Relaxed crystal structures

La3Mo2O10 (P1), relaxed in r2SCAN+U:
{"group": "P1", "cell": {"a": 5.535, "b": 6.473, "c": 7.043, "alpha": 83.47, "beta": 67.57, "gamma": 67.51}, "sites": [["La", "1a", 0, 0, 0], ["La", "1a", 0.241, 0.4242, 0.2129], ["La", "1a", 0.6198, 0.2162, 0.5927], ["Mo", "1a", 0.439, 0.853, 0.3789], ["Mo", "1a", 0.8017, 0.568, 0.8275], ["O", "1a", 0.106, 0.378, 0.8888], ["O", "1a", 0.1173, 0.0573, 0.3198], ["O", "1a", 0.3616, 0.951, 0.6387], ["O", "1a", 0.3872, 0.5741, 0.4346], ["O", "1a", 0.4366, 0.7033, 0.011], ["O", "1a", 0.5784, 0.1289, 0.2955], ["O", "1a", 0.6661, 0.2959, 0.901], ["O", "1a", 0.8083, 0.7141, 0.1943], ["O", "1a", 0.8521, 0.4982, 0.5742], ["O", "1a", 0.8555, 0.8284, 0.7761]]}

MoO2 (I4/m), relaxed in r2SCAN+U:
{"group": "I4/m", "cell": {"a": 10.426, "c": 3.234}, "sites": [["Mo", "8h", 0.3384, 0.152, 0], ["O", "8h", 0.1626, 0.2203, 0], ["O", "8h", 0.5285, 0.1643, 0]]}

MoO(OH) (I4/m), relaxed in r2SCAN+U:
{"group": "I4/m", "cell": {"a": 10.733, "c": 3.312}, "sites": [["Mo", "8h", 0.3529, 0.1567, 0], ["O", "8h", 0.1483, 0.205, 0], ["O", "8h", 0.5422, 0.1643, 0], ["H", "8h", 0.0758, 0.1525, 0]]}

NbMoO5 (Cm), relaxed in r2SCAN+U:
{"group": "Cm", "cell": {"a": 12.552, "b": 3.854, "c": 4.02, "beta": 90.79}, "sites": [["Nb", "2a", 0.148, 0, 0.065], ["Mo", "2a", 0.8504, 0, 0.8948], ["O", "2a", 0.0014, 0, -0.0046], ["O", "2a", 0.1533, 0, 0.5069], ["O", "2a", 0.8522, 0, 0.4732], ["O", "2a", 0.3218, 0, -0.011], ["O", "2a", 0.6898, 0, -0.0047]]}

MoO2F (P63/m), relaxed in r2SCAN+U:
{"group": "P6_3/m", "cell": {"a": 10.553, "c": 3.907}, "sites": [["Mo", "6h", 0.3663, 0.4516, 0.25], ["O", "6h", 0.269, 0.2712, 0.25], ["F", "6h", 0.2126, 0.506, 0.25], ["O", "6h", 0.5779, 0.4997, 0.25]]}

MoO3 (I4/m), relaxed in r2SCAN+U:
{"group": "I4/m", "cell": {"a": 10.706, "c": 3.69}, "sites": [["Mo", "8h", 0.2429, 0.1151, 0], ["O", "8h", 0.3973, 0.0957, 0], ["O", "8h", 0.1842, 0.9649, 0], ["O", "8h", 0.2766, 0.3283, 0]]}

MoO2F (I4/m), relaxed in r2SCAN+U:
{"group": "I4/m", "cell": {"a": 10.499, "c": 3.952}, "sites": [["Mo", "8h", 0.2548, 0.1336, 0], ["O", "8h", 0.4074, 0.0968, 0], ["F", "8h", 0.1779, 0.9588, 0], ["O", "8h", 0.2698, 0.3262, 0]]}

RbNaMo2O4 (R-3m), relaxed in r2SCAN+U:
{"group": "R-3m", "cell": {"a": 3.248, "c": 34.798}, "sites": [["Rb", "3a", 0, 0, 0], ["Na", "3b", 0, 0, 0.5], ["Mo", "6c", 0, 0, 0.2427], ["O", "6c", 0, 0, 0.1223], ["O", "6c", 0, 0, 0.393]]}

CsNa2Mo3O6 (P-3m1), relaxed in r2SCAN+U:
{"group": "P-3m1", "cell": {"a": 3.273, "c": 17.142}, "sites": [["Cs", "1a", 0, 0, 0], ["Na", "2d", "1/3", "2/3", 0.3467], ["Mo", "1b", 0, 0, 0.5], ["Mo", "2d", "1/3", "2/3", 0.8068], ["O", "2d", "1/3", "2/3", 0.1317], ["O", "2c", 0, 0, 0.2566], ["O", "2d", "1/3", "2/3", 0.5632]]}

CsK2Na3Mo6O12 (P-3m1), relaxed in r2SCAN+U:
{"group": "P-3m1", "cell": {"a": 3.256, "c": 34.451}, "sites": [["Cs", "1a", 0, 0, 0], ["K", "2d", "1/3", "2/3", 0.6634], ["Na", "2d", "1/3", "2/3", 0.1732], ["Na", "1b", 0, 0, 0.5], ["Mo", "2d", "1/3", "2/3", 0.9035], ["Mo", "2c", 0, 0, 0.2498], ["Mo", "2d", "1/3", "2/3", 0.4233], ["O", "2d", "1/3", "2/3", 0.0656], ["O", "2c", 0, 0, 0.1283], ["O", "2d", "1/3", "2/3", 0.782], ["O", "2d", "1/3", "2/3", 0.2812], ["O", "2c", 0, 0, 0.392], ["O", "2d", "1/3", "2/3", 0.5449]]}

RbNaMo2O4 (P63/mmc), relaxed in r2SCAN+U:
{"group": "P6_3/mmc", "cell": {"a": 3.249, "c": 23.185}, "sites": [["Rb", "2c", "1/3", "2/3", 0.25], ["Na", "2a", 0, 0, 0], ["Mo", "4f", "1/3", "2/3", 0.8859], ["O", "4f", "1/3", "2/3", 0.0667], ["O", "4e", 0, 0, 0.1607]]}

RbNaMo2O4 (P2/m), relaxed in r2SCAN+U:
{"group": "P2/m", "cell": {"a": 5.671, "b": 3.243, "c": 6.249, "beta": 108.18}, "sites": [["Rb", "1f", 0, 0.5, 0.5], ["Na", "1g", 0.5, 0, 0.5], ["Mo", "1a", 0, 0, 0], ["Mo", "1e", 0.5, 0.5, 0], ["O", "2m", 0.2748, 0, 0.8238], ["O", "2n", 0.7615, 0.5, 0.8111]]}
